Relaxed structures from a DFT study of one added water molecule (whole or as two hydroxyls) in amorphous Ga-Zn oxide (Ga:Zn = 2:1)

They can include metastable forms and reference structures, such as a clean host or a free molecule. Learned potentials proposed many of the starting structures, and made any amorphous part.

A periodic cell (Ga48H2O97Zn24), relaxed in r2SCAN:
171
Lattice="12.6909 0 0 0 12.6909 0 0 0 12.6909" pbc="T T T"
Ga 10.406 2.04 0.105
O 3.148 5.418 0.111
Ga 3.957 10.329 0.139
Ga 10.376 11.575 0.139
O 11.565 0.494 0.207
O 5.438 9.27 0.248
O 3.909 2.277 0.321
O 8.268 9.848 0.274
Ga 5.553 3.024 0.435
Ga 7.661 0.678 0.512
O 7.382 7.297 0.524
Ga 7.54 5.483 0.594
Ga 8.998 8.19 0.63
Zn 0.762 10.464 0.561
O 3.686 12.005 0.818
Ga 2.261 2.716 0.942
O 1.023 4.053 0.856
O 2.588 9.262 0.858
O 8.847 1.936 1.082
O 12.316 8.906 1.325
O 11.516 5.85 1.52
O 11.254 2.696 1.656
Zn 5.934 7.986 1.704
O 1.541 1.228 1.807
O 10.073 10.813 1.804
Ga 12.227 4.189 1.901
Ga 3.23 5.608 1.922
Ga 0.204 7.192 1.853
O 7.181 12.234 1.893
Ga 8.152 10.612 2.096
O 0.426 11.488 2.24
Ga 2.91 0.041 2.342
O 6.012 3.13 2.295
Ga 12.501 0.559 2.436
O 8.021 5.388 2.359
O 9.611 8.145 2.355
O 4.679 6.683 2.477
O 1.913 6.804 2.509
O 3.159 3.837 2.571
Zn 2.91 8.551 2.737
Ga 11.101 9.22 2.696
O 6.904 9.357 2.799
Zn 9.668 2.015 2.852
H 5.155 9.917 2.887
O 4.353 1 3.021
O 10.698 0.427 3.068
Ga 7.248 4.053 3.307
O 4.262 9.89 3.277
Zn 5.973 12.662 3.292
Ga 4.468 2.811 3.357
O 12.663 4.274 3.641
Zn 9 6.69 3.553
O 12.046 7.595 3.655
O 2.442 11.909 3.906
Ga 0.876 10.825 3.992
O 8.56 10.876 4.003
O 8.464 2.87 4.051
O 1.627 9.135 4.106
Ga 10.213 11.697 4.129
O 0.316 1.097 4.208
H 4.918 8.706 4.188
O 11.54 10.333 4.157
Zn 5.154 6.223 4.335
O 9.996 5.352 4.5
Zn 11.787 5.802 4.603
Ga 7.492 9.365 4.58
Ga 12.658 2.801 4.674
O 6.57 4.965 4.763
O 5.471 8.122 4.776
O 8.445 7.875 5.044
Ga 0.616 7.96 5.049
O 4.948 2.932 5.103
Zn 3.831 11.264 5.084
O 5.61 12.261 5.136
Ga 9.441 3.849 5.313
O 10.94 2.728 5.472
Zn 1.512 0.401 5.628
O 3.674 5.756 5.608
O 0.747 6.202 5.576
O 1.308 3.216 5.842
Ga 2.036 4.95 5.899
O 0.834 11.196 5.894
O 10.42 12.303 5.902
Zn 4.818 1.289 6.052
Ga 6.415 3.745 6.229
O 6.752 9.884 6.253
O 3.677 9.827 6.362
Zn 11.773 10.366 6.365
O 3.222 0.349 6.467
Ga 5.189 8.862 6.512
Ga 10.928 1.247 6.571
O 8.356 4.125 6.747
Ga 9.177 8.037 6.726
O 0.122 8.678 6.725
Ga 6.381 11.636 6.732
O 9.858 9.737 6.756
O 6.514 2.028 6.992
O 0.027 1.144 7.14
O 10.555 6.815 7.067
O 7.994 12.392 7.09
Zn 1.941 10.133 7.238
Ga 4.431 5.984 7.287
O 5.681 7.336 7.361
Ga 9.517 11.401 7.48
O 5.477 4.535 7.647
O 2.146 4.534 7.712
Ga 1.04 2.906 7.761
Zn 9.076 5.488 7.883
Ga 7.919 1.398 7.97
O 9.79 1.569 7.998
Ga 11.903 7.678 8.032
O 5.203 11.805 8.112
O 8.226 7.335 8.216
O 11.496 11.361 8.159
Zn 3.294 0.358 8.439
O 3.267 6.821 8.441
O 12.143 3.459 8.553
Ga 0.123 12.618 8.552
O 2.149 1.918 8.814
O 1.697 11.764 8.84
Ga 1.864 5.789 8.993
O 0.204 6.496 9.004
O 2.147 9.287 8.973
Ga 6.532 7.656 9.117
O 5.263 9.141 9.211
O 9.09 11.089 9.294
Zn 11.012 2.167 9.459
Ga 5.938 4.37 9.459
Ga 3.615 8.352 9.481
O 11.062 8.491 9.527
O 7.614 3.692 9.624
Zn 11.789 5 9.616
O 7.401 0.879 9.659
O 9.838 5.471 9.703
Zn 10.859 10.457 9.775
Ga 5.041 11.123 9.817
O 5.749 6.136 10.003
Zn 9.361 7.574 9.983
O 12.118 0.687 10.077
O 4.265 0.243 10.273
Zn 2.807 2.932 10.301
O 4.767 3.238 10.306
Ga 1.834 10.598 10.343
Zn 5.75 1.55 10.416
Ga 8.06 12.051 10.408
O 1.998 4.738 10.482
O 7.607 8.302 10.553
Ga 8.973 4.119 10.699
O 6.546 11.095 10.943
O 3.646 10.432 10.973
O 10.098 2.678 11.106
O 3.462 7.521 11.12
O 0.946 9.272 11.389
O 12.043 4.921 11.544
Ga 0.372 0.638 11.642
Zn 4.574 5.883 11.584
Zn 11.831 8.613 11.574
O 11.191 10.504 11.657
O 1.717 1.902 11.81
Ga 6.873 9.44 11.78
O 1.351 11.794 11.811
Zn 3.345 0.546 11.971
Ga 1.234 5.187 12.083
O 10.235 7.527 12.08
O 8.87 12.452 12.071
Ga 2.113 8.066 12.177
O 6.412 1.611 12.312
O 9.087 4.936 12.387
Ga 10.776 5.789 12.491
O 6.046 4.714 12.589
O 0.777 6.914 12.648

A periodic cell (Ga48H2O97Zn24), relaxed in HSE06:
171
Lattice="12.6909 0 0 0 12.6909 0 0 0 12.6909" pbc="T T T"
Ga 10.397 2.039 0.089
O 3.147 5.392 0.106
Ga 3.958 10.32 0.149
Ga 10.373 11.59 0.123
O 11.547 0.499 0.172
O 5.44 9.268 0.244
O 3.914 2.279 0.321
O 8.263 9.84 0.275
Ga 5.557 3.023 0.445
Ga 7.652 0.664 0.508
O 7.39 7.289 0.534
Ga 7.544 5.48 0.599
Ga 8.996 8.19 0.634
Zn 0.782 10.46 0.576
O 1.025 4.027 0.843
O 2.574 9.263 0.841
O 3.675 11.993 0.826
Ga 2.268 2.7 0.948
O 8.849 1.905 1.073
O 12.326 8.909 1.325
O 11.536 5.846 1.52
O 11.22 2.73 1.622
Zn 5.938 7.982 1.705
O 1.552 1.217 1.827
Ga 0.214 7.195 1.845
O 10.076 10.826 1.787
Ga 12.234 4.179 1.882
Ga 3.234 5.595 1.911
O 7.176 12.228 1.892
Ga 8.159 10.617 2.081
O 6.013 3.134 2.301
O 0.452 11.477 2.27
Ga 2.927 0.03 2.358
O 8.025 5.381 2.36
O 9.625 8.15 2.351
Ga 12.545 0.535 2.491
O 4.699 6.635 2.456
O 1.922 6.796 2.493
O 3.163 3.826 2.566
Zn 2.9 8.545 2.727
Ga 11.108 9.228 2.686
Zn 9.685 2.018 2.828
O 6.932 9.355 2.797
H 5.169 9.876 2.821
O 4.364 1 3.022
O 10.738 0.437 3.075
O 4.283 9.837 3.21
Ga 7.254 4.051 3.307
Zn 5.975 12.65 3.305
Ga 4.471 2.808 3.357
O 12.659 4.248 3.623
Zn 9.004 6.693 3.556
O 12.057 7.596 3.643
O 2.468 11.895 3.918
O 8.484 2.878 4.036
Ga 0.912 10.81 4.01
O 8.577 10.896 3.986
H 4.911 8.706 4.142
O 1.63 9.117 4.117
Ga 10.23 11.702 4.117
O 0.342 1.109 4.234
O 11.543 10.332 4.151
Zn 5.136 6.207 4.328
O 10.004 5.361 4.512
Zn 11.802 5.793 4.547
Ga 7.53 9.389 4.563
Ga 12.661 2.807 4.69
O 5.434 8.107 4.743
O 6.57 4.96 4.757
O 8.445 7.889 5.045
Ga 0.607 7.951 5.048
O 4.949 2.943 5.1
Zn 3.799 11.384 5.221
O 5.616 12.289 5.163
Ga 9.448 3.853 5.305
O 10.944 2.728 5.476
O 3.67 5.754 5.629
O 0.747 6.196 5.558
Zn 1.485 0.402 5.68
O 1.296 3.231 5.861
Ga 2.032 4.959 5.919
O 0.841 11.186 5.899
O 10.421 12.308 5.892
Zn 4.839 1.317 6.07
Ga 6.426 3.764 6.232
O 6.736 9.89 6.207
Ga 5.179 8.864 6.442
O 3.675 9.841 6.364
Zn 11.764 10.362 6.356
O 3.228 0.366 6.481
Ga 10.927 1.247 6.568
O 8.364 4.136 6.733
Ga 9.162 8.048 6.73
O 0.114 8.67 6.724
Ga 6.387 11.626 6.739
O 9.843 9.745 6.75
O 6.523 2.051 6.998
O 0.02 1.136 7.147
O 10.534 6.832 7.08
O 7.993 12.394 7.078
Zn 1.932 10.088 7.242
Ga 4.434 6.004 7.298
O 5.644 7.386 7.376
Ga 9.518 11.411 7.468
O 5.494 4.566 7.644
O 2.129 4.542 7.723
Ga 1.03 2.92 7.777
Zn 9.073 5.501 7.878
Ga 7.919 1.391 7.963
O 9.786 1.562 7.986
Ga 11.89 7.675 8.034
O 11.486 11.361 8.15
O 5.214 11.776 8.118
O 8.203 7.343 8.207
Zn 3.271 0.355 8.466
O 3.264 6.814 8.46
O 12.134 3.458 8.562
Ga 0.11 12.607 8.557
O 2.147 1.931 8.811
O 1.68 11.758 8.854
Ga 1.856 5.793 9.003
O 0.197 6.492 8.988
O 2.17 9.29 8.985
Ga 6.526 7.669 9.127
O 5.268 9.135 9.291
O 9.076 11.108 9.275
Zn 11.003 2.158 9.458
Ga 5.939 4.38 9.456
Ga 3.624 8.341 9.496
O 11.049 8.488 9.521
O 7.398 0.882 9.649
O 7.609 3.714 9.639
Zn 11.788 5.002 9.627
O 9.833 5.477 9.702
Zn 10.827 10.446 9.758
Ga 5.04 11.113 9.828
O 5.741 6.143 9.998
Zn 9.354 7.56 9.982
O 12.127 0.694 10.071
O 4.271 0.241 10.273
Zn 2.805 2.938 10.304
O 4.767 3.242 10.284
Zn 5.752 1.557 10.421
Ga 1.835 10.592 10.352
Ga 8.052 12.056 10.4
O 1.978 4.736 10.482
O 7.612 8.297 10.562
Ga 8.973 4.132 10.703
O 6.551 11.094 10.941
O 3.639 10.451 10.99
O 10.092 2.691 11.099
O 3.452 7.518 11.133
O 0.934 9.259 11.37
Ga 0.369 0.627 11.64
O 12.041 4.931 11.553
Zn 4.575 5.884 11.591
Zn 11.811 8.635 11.575
O 11.163 10.509 11.638
O 1.728 1.871 11.819
Ga 6.872 9.441 11.776
O 1.322 11.774 11.815
Zn 3.356 0.538 11.98
Ga 1.237 5.181 12.091
O 10.239 7.526 12.097
O 8.854 12.443 12.062
Ga 2.096 8.07 12.167
O 6.409 1.61 12.321
O 9.089 4.946 12.387
Ga 10.777 5.793 12.502
O 6.055 4.707 12.595
O 0.787 6.905 12.654

A periodic cell (Ga48H2O97Zn24), relaxed in r2SCAN:
171
Lattice="12.6909 0 0 0 12.6909 0 0 0 12.6909" pbc="T T T"
Ga 10.396 2.02 0.107
O 3.14 5.379 0.081
Ga 3.964 10.3 0.13
Ga 10.351 11.555 0.128
O 11.564 0.476 0.224
O 5.441 9.249 0.161
O 8.31 9.88 0.225
O 3.921 2.265 0.314
Ga 5.555 3.041 0.433
Ga 7.649 0.68 0.523
O 7.366 7.324 0.481
Ga 7.524 5.518 0.568
Ga 8.984 8.205 0.619
Zn 0.781 10.444 0.574
O 1.012 4.016 0.827
O 2.575 9.232 0.831
O 3.717 11.985 0.802
Ga 2.269 2.695 0.938
O 8.849 1.92 1.102
O 12.336 8.911 1.337
O 11.493 5.821 1.5
O 11.251 2.682 1.656
Zn 5.894 8.067 1.689
O 1.571 1.196 1.817
Ga 0.154 7.164 1.825
O 10.085 10.828 1.817
Ga 12.227 4.172 1.885
Ga 3.219 5.546 1.893
O 7.168 12.236 1.9
Ga 8.166 10.622 2.099
Ga 2.965 0.038 2.328
O 6.008 3.163 2.29
O 8.022 5.412 2.328
O 9.675 8.105 2.305
O 0.502 11.483 2.284
O 4.595 6.72 2.445
Ga 12.524 0.532 2.463
O 1.822 6.65 2.492
O 3.148 3.792 2.557
Zn 2.845 8.309 2.665
Ga 11.111 9.214 2.709
O 7.053 9.27 2.703
Zn 9.678 2.003 2.861
O 4.376 1.004 3.043
O 4.295 9.6 3.007
O 10.739 0.433 3.119
Ga 7.252 4.09 3.291
Zn 5.996 12.641 3.341
Ga 4.484 2.817 3.362
H 3.75 10.355 3.359
Zn 9.017 6.703 3.526
O 12.676 4.26 3.623
O 12.029 7.575 3.649
H 4.835 9.104 3.781
O 2.751 11.586 3.759
O 8.452 2.881 4.035
Ga 1.005 10.782 3.972
O 8.524 10.893 4.011
O 1.644 9.051 4.072
Ga 10.192 11.671 4.124
O 0.41 1.094 4.214
O 11.546 10.326 4.167
Zn 5.202 6.379 4.315
O 10.003 5.339 4.462
Ga 7.386 9.278 4.53
Zn 11.79 5.778 4.59
Ga 12.68 2.797 4.663
O 6.563 5.025 4.73
O 5.564 8.275 4.65
Ga 0.595 7.936 5.034
O 8.482 7.884 5.016
O 4.954 2.983 5.106
O 5.605 12.329 5.2
Ga 9.45 3.847 5.287
O 10.95 2.712 5.443
Zn 3.736 11.56 5.478
O 3.677 5.822 5.573
O 0.729 6.191 5.589
Zn 1.393 0.467 5.788
O 0.922 11.213 5.83
O 1.305 3.235 5.854
Ga 2.059 4.973 5.885
O 10.443 12.299 5.907
Zn 4.877 1.376 6.114
Ga 6.434 3.816 6.206
O 3.654 9.847 6.334
O 6.779 9.904 6.262
Zn 11.79 10.406 6.316
Ga 5.189 8.889 6.366
O 3.189 0.485 6.483
Ga 10.913 1.257 6.574
O 8.369 4.152 6.718
Ga 9.181 8.063 6.696
O 0.157 8.711 6.711
Ga 6.423 11.641 6.749
O 9.893 9.745 6.775
O 6.53 2.1 7.009
O 10.572 6.842 7.038
O 8.014 12.438 7.096
O 0.013 1.147 7.164
Zn 1.899 10 7.212
Ga 4.434 6.037 7.256
O 5.65 7.413 7.33
Ga 9.523 11.409 7.468
O 5.487 4.594 7.621
O 2.176 4.563 7.7
Ga 1.056 2.965 7.777
Zn 9.094 5.517 7.849
Ga 7.93 1.448 7.983
O 9.8 1.616 8.002
Ga 11.906 7.701 8.015
O 11.538 11.354 8.147
O 5.178 11.816 8.087
O 8.224 7.341 8.173
O 3.267 6.852 8.422
Zn 3.286 0.384 8.494
O 12.146 3.484 8.544
Ga 0.12 12.627 8.596
O 2.142 1.945 8.82
O 1.706 11.791 8.856
Ga 1.877 5.816 8.987
O 0.212 6.513 8.976
O 2.145 9.29 8.977
Ga 6.537 7.692 9.078
O 5.274 9.163 9.27
O 9.114 11.133 9.285
Ga 5.937 4.401 9.433
Zn 11.029 2.198 9.473
Ga 3.63 8.368 9.478
O 11.061 8.494 9.509
O 7.603 3.69 9.601
Zn 11.79 5.032 9.603
O 7.399 0.898 9.653
O 9.832 5.47 9.679
Zn 10.864 10.454 9.756
Ga 5.046 11.126 9.809
O 5.755 6.166 9.979
Zn 9.362 7.57 9.964
O 12.112 0.706 10.102
O 4.285 0.259 10.272
Zn 2.812 2.946 10.318
O 4.766 3.261 10.278
Ga 1.828 10.604 10.342
Zn 5.761 1.583 10.418
Ga 8.071 12.078 10.404
O 1.964 4.733 10.456
O 7.633 8.328 10.503
Ga 8.963 4.117 10.679
O 6.56 11.117 10.922
O 3.633 10.452 10.963
O 10.085 2.675 11.11
O 3.431 7.499 11.094
O 0.922 9.268 11.36
O 12.026 4.917 11.529
Zn 4.578 5.898 11.573
Zn 11.811 8.614 11.557
O 11.183 10.505 11.641
Ga 0.368 0.627 11.67
Ga 6.9 9.451 11.743
O 1.731 1.878 11.813
O 1.337 11.778 11.831
Zn 3.363 0.532 11.97
Ga 1.219 5.173 12.071
O 10.228 7.525 12.063
Ga 2.083 8.061 12.138
O 8.873 12.48 12.069
O 6.431 1.641 12.307
O 9.062 4.941 12.36
Ga 10.751 5.783 12.471
O 6.028 4.734 12.578
O 0.76 6.903 12.628

A periodic cell (Ga48H2O97Zn24), relaxed in HSE06:
171
Lattice="12.6909 0 0 0 12.6909 0 0 0 12.6909" pbc="T T T"
Ga 10.389 2.021 0.085
O 3.135 5.383 0.082
Ga 3.962 10.294 0.124
Ga 10.349 11.57 0.11
O 11.538 0.481 0.18
O 5.441 9.255 0.157
O 8.3 9.873 0.23
O 3.922 2.272 0.314
Ga 5.557 3.039 0.442
Ga 7.643 0.669 0.514
O 7.37 7.318 0.497
Ga 7.526 5.516 0.576
Ga 8.981 8.206 0.621
Zn 0.796 10.439 0.59
O 1.019 3.999 0.817
O 2.576 9.229 0.826
O 3.706 11.975 0.802
Ga 2.269 2.677 0.94
O 8.852 1.894 1.086
O 12.341 8.917 1.34
O 11.509 5.819 1.501
O 11.22 2.716 1.614
Zn 5.899 8.078 1.689
O 1.578 1.188 1.841
Ga 0.156 7.169 1.818
O 10.086 10.842 1.799
Ga 12.234 4.163 1.865
Ga 3.216 5.542 1.89
O 7.171 12.236 1.897
Ga 8.172 10.629 2.091
Ga 2.982 0.032 2.334
O 6.01 3.164 2.295
O 8.02 5.407 2.334
O 9.677 8.116 2.304
O 0.527 11.471 2.317
O 4.588 6.714 2.444
Ga 12.568 0.508 2.53
O 1.818 6.645 2.482
O 3.156 3.79 2.55
Zn 2.848 8.297 2.667
Ga 11.111 9.225 2.7
O 7.054 9.287 2.705
Zn 9.699 2.008 2.831
O 4.388 1.006 3.034
O 4.298 9.58 3.02
O 10.776 0.442 3.125
Ga 7.258 4.083 3.293
Zn 6.008 12.651 3.347
Ga 4.485 2.817 3.361
H 3.771 10.342 3.369
Zn 9.024 6.705 3.53
O 12.67 4.227 3.605
O 12.033 7.578 3.639
H 4.844 9.08 3.78
O 2.778 11.58 3.765
O 8.475 2.886 4.018
Ga 1.045 10.767 3.988
O 8.539 10.899 3.998
O 1.65 9.034 4.085
Ga 10.203 11.675 4.115
O 0.437 1.103 4.247
O 11.539 10.323 4.162
Zn 5.193 6.367 4.316
O 10.009 5.345 4.476
Zn 11.805 5.766 4.531
Ga 7.399 9.285 4.52
O 5.57 8.261 4.641
Ga 12.684 2.8 4.684
O 6.558 5.01 4.726
Ga 0.58 7.93 5.03
O 8.48 7.891 5.017
O 4.953 2.981 5.101
O 5.614 12.336 5.207
Ga 9.455 3.848 5.281
O 10.954 2.711 5.448
Zn 3.751 11.567 5.493
O 3.674 5.82 5.595
O 0.727 6.187 5.567
Zn 1.396 0.457 5.825
O 0.93 11.2 5.832
O 1.295 3.254 5.873
Ga 2.053 4.986 5.902
O 10.442 12.303 5.897
Zn 4.882 1.38 6.113
Ga 6.436 3.821 6.21
O 6.772 9.908 6.233
Ga 5.195 8.883 6.343
O 3.666 9.842 6.324
Zn 11.784 10.402 6.308
O 3.198 0.483 6.503
Ga 10.914 1.254 6.57
O 8.373 4.16 6.705
Ga 9.169 8.071 6.699
O 0.149 8.701 6.708
Ga 6.427 11.634 6.747
O 9.885 9.749 6.773
O 6.539 2.108 7.005
O 10.553 6.855 7.05
O 8.014 12.435 7.081
O 0.005 1.142 7.173
Zn 1.909 9.961 7.197
Ga 4.432 6.044 7.271
O 5.628 7.431 7.345
Ga 9.524 11.414 7.455
O 5.493 4.606 7.62
O 2.16 4.578 7.71
Ga 1.046 2.981 7.791
Zn 9.09 5.527 7.843
Ga 7.929 1.435 7.969
O 9.794 1.609 7.988
Ga 11.893 7.699 8.015
O 11.526 11.355 8.137
O 5.195 11.792 8.087
O 8.207 7.351 8.169
O 3.263 6.849 8.44
Zn 3.258 0.39 8.516
O 12.138 3.488 8.553
Ga 0.103 12.619 8.599
O 2.14 1.968 8.819
O 1.687 11.801 8.884
Ga 1.868 5.824 8.998
O 0.205 6.515 8.966
O 2.167 9.305 8.975
Ga 6.531 7.695 9.088
O 5.274 9.156 9.302
O 9.1 11.148 9.265
Ga 5.934 4.407 9.432
Zn 11.018 2.192 9.466
Ga 3.632 8.366 9.487
O 11.049 8.491 9.504
O 7.399 0.902 9.64
O 7.595 3.711 9.62
Zn 11.787 5.037 9.614
O 9.826 5.477 9.678
Zn 10.832 10.444 9.738
Ga 5.047 11.122 9.807
O 5.745 6.168 9.974
Zn 9.354 7.559 9.963
O 12.117 0.717 10.097
O 4.291 0.259 10.267
Zn 2.81 2.958 10.321
O 4.766 3.265 10.267
Ga 1.826 10.601 10.349
Zn 5.765 1.59 10.419
Ga 8.061 12.081 10.39
O 1.952 4.741 10.462
O 7.629 8.319 10.514
Ga 8.961 4.132 10.683
O 6.562 11.113 10.911
O 3.629 10.466 10.967
O 10.079 2.693 11.1
O 3.429 7.508 11.103
O 0.921 9.256 11.343
O 12.024 4.931 11.539
Zn 4.579 5.904 11.58
Zn 11.798 8.633 11.55
O 11.156 10.508 11.622
Ga 0.362 0.614 11.666
Ga 6.899 9.456 11.74
O 1.737 1.848 11.825
O 1.308 11.757 11.839
Zn 3.378 0.531 11.974
Ga 1.22 5.175 12.079
O 10.231 7.526 12.078
Ga 2.075 8.062 12.136
O 8.853 12.467 12.056
O 6.423 1.638 12.315
O 9.061 4.954 12.361
Ga 10.75 5.789 12.482
O 6.031 4.731 12.592
O 0.764 6.902 12.633

A periodic cell (Ga48O96Zn24), relaxed in r2SCAN:
168
Lattice="12.6909 0 0 0 12.6909 0 0 0 12.6909" pbc="T T T"
Ga 10.419 2.027 0.127
O 3.151 5.407 0.123
Ga 10.374 11.554 0.145
O 11.575 0.477 0.231
O 5.473 9.254 0.205
Ga 3.997 10.299 0.154
O 3.927 2.261 0.337
O 8.329 9.876 0.261
Ga 7.671 0.69 0.537
Ga 5.561 3.038 0.459
O 7.379 7.325 0.548
Ga 7.543 5.515 0.599
Zn 0.779 10.449 0.611
Ga 9.008 8.205 0.65
O 3.763 11.982 0.814
O 1.039 4.02 0.873
Ga 2.267 2.665 0.957
O 2.728 9.175 1.014
O 8.871 1.927 1.119
O 12.34 8.899 1.382
O 11.496 5.822 1.541
O 11.263 2.698 1.671
Zn 5.907 8.065 1.736
O 1.601 1.157 1.843
O 10.106 10.832 1.834
Ga 12.244 4.177 1.925
Ga 3.173 5.523 1.937
Ga 0.157 7.16 1.882
O 7.199 12.259 1.92
Ga 8.179 10.635 2.131
O 6.021 3.161 2.314
O 0.522 11.442 2.32
Ga 3.022 0.013 2.353
O 8.035 5.405 2.361
O 9.652 8.13 2.359
Ga 12.569 0.496 2.526
O 4.488 6.833 2.5
O 3.167 3.78 2.597
O 1.788 6.596 2.568
Ga 11.113 9.221 2.748
O 6.92 9.391 2.719
Zn 2.964 8.208 2.81
Zn 9.712 1.996 2.877
O 10.776 0.428 3.15
O 4.417 0.996 3.068
Ga 7.273 4.073 3.317
Ga 4.506 2.805 3.396
Zn 6.043 12.637 3.378
Zn 9.023 6.696 3.565
O 12.678 4.255 3.667
O 12.057 7.589 3.706
O 2.807 11.543 3.744
Ga 1.115 10.74 3.981
O 8.536 10.879 4.024
O 8.48 2.871 4.056
O 1.772 8.999 4.116
Ga 10.201 11.661 4.146
O 0.445 1.092 4.25
O 11.553 10.316 4.199
Zn 5.218 6.387 4.376
O 10.016 5.34 4.499
Ga 7.274 9.242 4.53
Zn 11.803 5.784 4.64
O 5.506 8.264 4.633
Ga 0.007 2.79 4.701
O 6.555 5.006 4.744
O 8.436 7.887 5.02
O 4.96 2.965 5.144
Ga 0.651 7.92 5.071
O 5.633 12.307 5.223
Ga 9.467 3.839 5.316
Zn 3.774 11.491 5.425
O 10.968 2.704 5.479
O 3.684 5.817 5.621
O 0.746 6.177 5.638
Zn 1.428 0.43 5.806
O 0.95 11.179 5.827
O 1.324 3.222 5.891
Ga 2.074 4.956 5.929
O 10.454 12.288 5.931
Zn 4.893 1.339 6.128
Ga 6.436 3.801 6.235
Ga 5.146 8.855 6.339
O 6.752 9.87 6.278
Zn 11.81 10.388 6.309
O 3.647 9.856 6.424
O 3.22 0.426 6.49
Ga 10.935 1.241 6.598
O 8.374 4.157 6.736
Ga 9.161 8.07 6.693
O 0.187 8.702 6.737
O 9.913 9.729 6.802
Ga 6.428 11.603 6.776
O 6.548 2.082 7.027
O 10.565 6.855 7.048
O 8.023 12.399 7.129
O 0.039 1.125 7.184
Ga 4.439 6.03 7.309
Zn 1.906 10.011 7.297
O 5.637 7.419 7.363
Ga 9.549 11.392 7.493
O 2.2 4.543 7.744
O 5.5 4.586 7.652
Ga 1.077 2.938 7.81
Zn 9.098 5.528 7.865
Ga 7.941 1.414 7.996
O 9.811 1.595 8.021
Ga 11.911 7.695 8.029
O 5.206 11.814 8.128
O 8.227 7.352 8.193
O 11.57 11.327 8.161
Zn 3.319 0.353 8.498
O 3.277 6.84 8.489
O 12.169 3.46 8.582
Ga 0.147 12.603 8.612
O 2.169 1.915 8.845
O 1.731 11.751 8.873
Ga 1.875 5.802 9.019
O 0.208 6.487 8.977
Ga 6.542 7.696 9.102
O 2.11 9.248 9.068
O 5.278 9.153 9.338
O 9.152 11.127 9.318
Zn 11.036 2.174 9.492
Ga 5.951 4.397 9.464
Ga 3.631 8.36 9.543
O 7.613 3.688 9.638
Zn 11.796 5.013 9.63
O 11.105 8.482 9.556
O 7.419 0.891 9.678
O 9.845 5.474 9.695
Zn 10.899 10.442 9.784
Ga 5.07 11.116 9.842
O 5.77 6.163 10.006
Zn 9.384 7.579 9.981
O 12.131 0.686 10.113
O 4.301 0.249 10.298
Zn 2.829 2.94 10.335
O 4.78 3.257 10.312
Zn 5.777 1.575 10.44
Ga 1.848 10.594 10.403
Ga 8.095 12.071 10.424
O 1.981 4.73 10.497
O 7.651 8.312 10.539
Ga 8.981 4.121 10.699
O 3.652 10.447 11.004
O 6.586 11.11 10.951
O 10.11 2.685 11.129
O 3.476 7.516 11.177
O 1.009 9.287 11.539
O 12.044 4.931 11.561
Zn 4.604 5.903 11.611
Zn 11.872 8.604 11.616
Ga 0.375 0.631 11.688
O 11.236 10.5 11.673
O 1.729 1.89 11.839
Ga 6.925 9.447 11.773
O 1.375 11.802 11.858
Zn 3.365 0.523 11.985
Ga 1.232 5.174 12.107
O 10.256 7.531 12.104
O 8.893 12.476 12.088
O 6.45 1.652 12.326
Ga 2.167 8.038 12.291
O 9.074 4.949 12.38
Ga 10.765 5.785 12.508
O 6.03 4.745 12.627
O 0.787 6.904 12.685
